Relaxed structures from a DFT study of these cases:
- the sublimation Al2(C7H10F6NO2)2(Me)4(s) → Al2(C7H10F6NO2)2(Me)4(g) (C7H10F6NO2 has SMILES COCCNCC([O-])(C(F)(F)F)C(F)(F)F); molecular crystal, 2 formula units per primitive cell, hypothetical packing copied from the In analogue
- the sublimation 1/2 Al2(C7H10F6NO2)2(Me)4(s) → AlC9F6H16NO2(g) (C7H10F6NO2 has SMILES COCCNCC([O-])(C(F)(F)F)C(F)(F)F); molecular crystal, 2 formula units per primitive cell, hypothetical packing copied from the In analogue
- gaseous Al2(C7H10F6NO2)2(Me)4 in the saturated vapor over solid Al2(C7H10F6NO2)2(Me)4 (C7H10F6NO2 has SMILES COCCNCC([O-])(C(F)(F)F)C(F)(F)F); molecular crystal, 2 formula units per primitive cell, hypothetical packing copied from the In analogue
- gaseous AlC9F6H16NO2 in the saturated vapor over solid Al2(C7H10F6NO2)2(Me)4 (C7H10F6NO2 has SMILES COCCNCC([O-])(C(F)(F)F)C(F)(F)F); molecular crystal, 2 formula units per primitive cell, hypothetical packing copied from the In analogue
- gaseous Al2(C7H10F6NO2)2(Me)4 (C7H10F6NO2 has SMILES COCCNCC([O-])(C(F)(F)F)C(F)(F)F); 2 formula units per primitive cell, hypothetical packing copied from the In analogue
- gaseous AlC9F6H16NO2, the monomer of Al2(C7H10F6NO2)2(Me)4 (C7H10F6NO2 has SMILES COCCNCC([O-])(C(F)(F)F)C(F)(F)F); 2 formula units per primitive cell, hypothetical packing copied from the In analogue

They can include metastable forms, forms that only their symmetry keeps from distorting, and reference structures, such as a clean host or a free molecule. Many lattices were held, and may come from another functional.

The crystal (AlC9F6H16NO2), relaxed in rev-vdW-DF2 with the lattice free:
{"group": "P2_1/c", "cell": {"a": 9.133, "b": 11.42, "c": 12.811, "beta": 102.37}, "sites": [["Al", "4e", 0.3983, 0.6102, 0.5148], ["C", "4e", 0.1267, 0.5411, 0.8715], ["C", "4e", 0.1455, 0.129, 0.8826], ["C", "4e", 0.2536, 0.2125, 0.0663], ["C", "4e", 0.256, 0.6012, 0.044], ["C", "4e", 0.2731, 0.6544, 0.3733], ["C", "4e", 0.2928, 0.1676, 0.9601], ["C", "4e", 0.3527, 0.5926, 0.6586], ["C", "4e", 0.3562, 0.2296, 0.4047], ["C", "4e", 0.4128, 0.6289, 0.1053], ["F", "4e", 0.0463, 0.2205, 0.862], ["F", "4e", 0.0747, 0.0397, 0.9203], ["F", "4e", 0.1727, 0.1361, 0.1119], ["F", "4e", 0.1741, 0.0955, 0.7868], ["F", "4e", 0.1753, 0.1847, 0.5529], ["F", "4e", 0.3839, 0.2345, 0.1396], ["H", "4e", 0.0501, 0.0177, 0.403], ["H", "4e", 0.0747, 0.6284, 0.8565], ["H", "4e", 0.1474, 0.5054, 0.7964], ["H", "4e", 0.1519, 0.6557, 0.3723], ["H", "4e", 0.1871, 0.6819, 0.0289], ["H", "4e", 0.2012, 0.5402, 0.091], ["H", "4e", 0.2363, 0.6163, 0.6611], ["H", "4e", 0.2878, 0.5924, 0.3105], ["H", "4e", 0.2901, 0.1491, 0.4052], ["H", "4e", 0.3012, 0.7422, 0.3475], ["H", "4e", 0.3519, 0.2445, 0.8215], ["H", "4e", 0.3705, 0.5021, 0.6882], ["H", "4e", 0.4078, 0.6682, 0.1828], ["H", "4e", 0.4259, 0.648, 0.7187], ["H", "4e", 0.4772, 0.6761, 0.9694], ["H", "4e", 0.48, 0.5475, 0.1203], ["N", "4e", 0.4856, 0.7128, 0.0438], ["O", "4e", 0.2686, 0.5494, 0.9446], ["O", "4e", 0.3976, 0.0765, 0.9816]]}

A free molecule (2 Al, 18 C, 12 F, 32 H, 2 N and 4 O atoms), relaxed in rev-vdW-DF2:
70
pbc="F F F"
H -5.077 0.131 4.643
H -3.404 0.75 4.864
H -4.813 1.847 5.105
H 5.077 -0.131 -4.643
H 3.404 -0.75 -4.864
H 4.813 -1.847 -5.105
H -2.564 2.266 3.217
H -3.992 3.355 3.26
H 2.564 -2.266 -3.217
H 3.992 -3.355 -3.26
H -2.939 3.418 1.013
H -4.577 2.702 0.927
H 2.939 -3.418 -1.013
H 4.577 -2.702 -0.927
H -4.126 1.308 -1.096
H -2.57 2.194 -1.14
H 4.126 -1.308 1.096
H 2.57 -2.194 1.14
H -0.969 3.417 0.509
H 0.096 3.146 1.893
H 0.659 2.809 0.254
H -0.832 -1.287 2.555
H -0.902 0.144 3.585
H -2.357 -0.422 2.757
H 0.969 -3.417 -0.509
H -0.096 -3.146 -1.893
H -0.659 -2.809 -0.254
H 0.832 1.287 -2.555
H 0.902 -0.144 -3.585
H 2.357 0.422 -2.757
H -3.474 0.539 1.128
H 3.474 -0.539 -1.128
F -1.63 1.383 -3.148
F -3.442 0.171 -3.377
F -1.47 -0.791 -3.372
F -2.996 -1.559 0.383
F -4.483 -1.044 -1.14
F -2.78 -2.314 -1.661
F 1.63 -1.383 3.148
F 3.442 -0.171 3.377
F 1.47 0.791 3.372
F 2.996 1.559 -0.383
F 4.483 1.044 1.14
F 2.78 2.314 1.661
O -4.417 1.312 3.12
O 4.417 -1.312 -3.12
O -1.059 0.016 -0.644
O 1.059 -0.016 0.644
C -4.422 1 4.511
C 4.422 -1 -4.511
C -2.199 0.197 -2.805
C -3.144 -1.235 -0.933
C 2.199 -0.197 2.805
C 3.144 1.235 0.933
C -3.584 2.426 2.813
C 3.584 -2.426 -2.813
C -2.313 0.063 -1.26
C 2.313 -0.063 1.26
C -3.548 2.551 1.305
C 3.548 -2.551 -1.305
C -3.081 1.303 -0.745
C 3.081 -1.303 0.745
C -0.214 2.725 0.92
C -1.271 -0.279 2.636
C 0.214 -2.725 -0.92
C 1.271 0.279 -2.636
N -2.961 1.329 0.715
N 2.961 -1.329 -0.715
Al -0.82 0.84 1.057
Al 0.82 -0.84 -1.057

A free molecule (2 Al, 18 C, 12 F, 32 H, 2 N and 4 O atoms), relaxed in rev-vdW-DF2:
70
pbc="F F F"
H 3.398 4.442 -4.291
H 2.571 2.91 -4.74
H 1.975 4.481 -5.39
H -4.962 -3.721 2.195
H -4.229 -2.376 3.135
H -4.374 -4.015 3.868
H 0.403 2.512 -3.796
H -0.25 4.106 -4.306
H -1.867 -2.457 3.514
H -1.88 -4.141 4.138
H -1.419 3.317 -2.264
H -0.476 4.805 -1.937
H 0.31 -3.625 3.074
H -0.566 -4.912 2.188
H -0.04 4.375 0.502
H -1.293 3.141 0.179
H 0.404 -4.48 -0.066
H 1.503 -3.508 0.941
H -2.167 1.385 -1.423
H -1.533 0.818 -2.978
H -1.945 -0.335 -1.706
H 2.893 0.326 -1.664
H 1.962 0.219 -3.162
H 2.38 1.8 -2.482
H 1.905 -1.969 2.621
H 0.805 -1.259 3.814
H 1.913 -0.232 2.903
H -2.36 -0.215 2.632
H -2.711 -1.336 1.307
H -2.404 0.368 0.967
H 1.309 3.296 -1.188
H -1.4 -3.101 0.747
F -1.752 2.466 2.321
F -0.128 3.663 3.169
F -0.147 1.483 3.434
F 2.672 2.342 0.458
F 2.066 4.073 1.652
F 2.394 2.133 2.622
F 2.526 -2.141 -2.504
F 3.088 -1.945 -0.388
F 2.646 -3.917 -1.242
F -1.453 -2.879 -1.535
F 0.147 -4.016 -2.523
F -0.132 -1.888 -2.98
O 1.612 4.154 -3.355
O -2.935 -3.827 2.36
O 0.353 1.045 0.707
O 0.5 -1.15 -0.352
C 2.427 3.982 -4.512
C -4.19 -3.461 2.929
C -0.411 2.476 2.554
C 1.895 2.725 1.511
C 2.275 -2.597 -1.256
C -0.159 -2.801 -1.984
C 0.317 3.579 -3.512
C -1.838 -3.524 3.218
C 0.398 2.339 1.228
C 0.783 -2.441 -0.803
C -0.402 3.729 -2.189
C -0.572 -3.837 2.451
C -0.21 3.326 0.206
C 0.581 -3.471 0.344
C -1.486 0.648 -1.887
C 2.056 0.78 -2.217
C 1.247 -1.102 2.813
C -2.081 -0.477 1.595
N 0.324 3.005 -1.12
N -0.493 -3.012 1.224
Al 0.367 0.781 -1.181
Al -0.137 -0.864 1.412

A free molecule (1 Al, 9 C, 6 F, 16 H, 1 N and 2 O atoms), relaxed in rev-vdW-DF2:
35
pbc="F F F"
H 1.955 1.621 -3.815
H 1.11 2.776 -2.727
H 2.911 2.735 -2.778
H 1.221 2.353 -0.377
H 2.998 2.118 -0.318
H 1.819 0.773 1.459
H 2.703 -0.267 0.295
H 1.116 -2.31 0.42
H 0.634 -1.365 1.859
H -0.432 1.029 2.963
H -0.236 2.566 2.087
H -1.836 2.034 2.606
H -2.82 1.875 -1.156
H -1.267 2.715 -1.218
H -1.481 1.163 -2.065
H 0.597 -0.422 -0.93
F -1.389 -2.113 3.024
F -0.524 -3.885 2.063
F -2.657 -3.416 1.8
F -0.791 -2.022 -1.712
F -0.526 -3.943 -0.68
F -2.535 -3.093 -0.925
O 1.997 1.096 -1.847
O -1.913 -0.892 0.63
C 1.993 2.121 -2.84
C -1.425 -2.867 1.889
C -1.251 -2.786 -0.66
C 2.034 1.613 -0.522
C -1.074 -1.979 0.661
C 1.857 0.433 0.413
C 0.419 -1.543 0.795
C -0.88 1.675 2.188
C -1.728 1.715 -1.141
N 0.582 -0.251 0.086
Al -1.181 0.742 0.478

A free molecule (1 Al, 9 C, 6 F, 16 H, 1 N and 2 O atoms), relaxed in rev-vdW-DF2:
35
pbc="F F F"
H 0.767 -2.946 3.428
H 1.912 -2.928 2.042
H 2.393 -2.205 3.621
H 2.349 -0.822 1.004
H 2.686 0.068 2.526
H 1.719 1.58 0.754
H 0.666 1.469 2.202
H -1.597 1.788 0.988
H -0.417 2.339 -0.236
H 1.771 1.747 -1.95
H 2.921 0.458 -1.519
H 2.128 0.454 -3.095
H 1.638 -2.683 -0.748
H -0.101 -2.77 -0.374
H 0.459 -2.906 -2.045
H -0.504 -0.321 1.02
F -1.304 2.75 -2.508
F -2.904 3.136 -1.057
F -3.282 1.855 -2.805
F -3.921 0.948 0.264
F -3.818 -0.454 -1.42
F -2.616 -0.818 0.377
O 0.965 -1.127 2.533
O -1.157 0.104 -1.875
C 1.551 -2.368 2.924
C -2.36 2.175 -1.869
C -3.084 0.161 -0.474
C 1.879 -0.277 1.849
C -1.87 0.943 -1.055
C 1.079 0.907 1.345
C -0.992 1.473 0.123
C 1.96 0.662 -2.024
C 0.636 -2.375 -1.094
N -0.021 0.413 0.482
Al 0.472 -0.43 -1.334
